Relaxed crystal structures

Zr2PdN (Cmcm), relaxed in r2SCAN:
{"group": "Cmcm", "cell": {"a": 3.238, "b": 16.733, "c": 4.566}, "sites": [["Zr", "4c", 0, 0.6001, 0.25], ["Zr", "4c", 0, 0.7897, 0.25], ["Pd", "4c", 0, 0.9553, 0.25], ["N", "4c", 0, 0.1961, 0.25]]}

Zr2PdN (Cmcm), relaxed in PBEsol:
{"group": "Cmcm", "cell": {"a": 3.189, "b": 16.662, "c": 4.541}, "sites": [["Zr", "4c", 0, 0.6008, 0.25], ["Zr", "4c", 0, 0.7892, 0.25], ["Pd", "4c", 0, 0.9547, 0.25], ["N", "4c", 0, 0.1959, 0.25]]}

Zr2PtN (Cmcm), relaxed in r2SCAN:
{"group": "Cmcm", "cell": {"a": 3.214, "b": 16.864, "c": 4.561}, "sites": [["Zr", "4c", 0, 0.5995, 0.25], ["Zr", "4c", 0, 0.7902, 0.25], ["Pt", "4c", 0, 0.9536, 0.25], ["N", "4c", 0, 0.1973, 0.25]]}

Ti2NiN (Cmcm), relaxed in r2SCAN:
{"group": "Cmcm", "cell": {"a": 2.942, "b": 15.168, "c": 4.155}, "sites": [["Ti", "4c", 0, 0.5963, 0.25], ["Ti", "4c", 0, 0.7915, 0.25], ["Ni", "4c", 0, 0.9582, 0.25], ["N", "4c", 0, 0.1969, 0.25]]}

HfZrPdN (Cmcm), relaxed in r2SCAN:
{"group": "Cmcm", "cell": {"a": 3.22, "b": 16.859, "c": 4.482}, "sites": [["Zr", "4c", 0, 0.6011, 0.25], ["Hf", "4c", 0, 0.7904, 0.25], ["Pd", "4c", 0, 0.9544, 0.25], ["N", "4c", 0, 0.1997, 0.25]]}

ScZrPdN (Cmcm), relaxed in r2SCAN:
{"group": "Cmcm", "cell": {"a": 3.215, "b": 16.59, "c": 4.565}, "sites": [["Sc", "4c", 0, 0.6, 0.25], ["Zr", "4c", 0, 0.7913, 0.25], ["Pd", "4c", 0, 0.9563, 0.25], ["N", "4c", 0, 0.197, 0.25]]}

HfZrPdN (Cmcm), relaxed in r2SCAN:
{"group": "Cmcm", "cell": {"a": 3.193, "b": 16.62, "c": 4.583}, "sites": [["Hf", "4c", 0, 0.6, 0.25], ["Zr", "4c", 0, 0.79, 0.25], ["Pd", "4c", 0, 0.9555, 0.25], ["N", "4c", 0, 0.1938, 0.25]]}
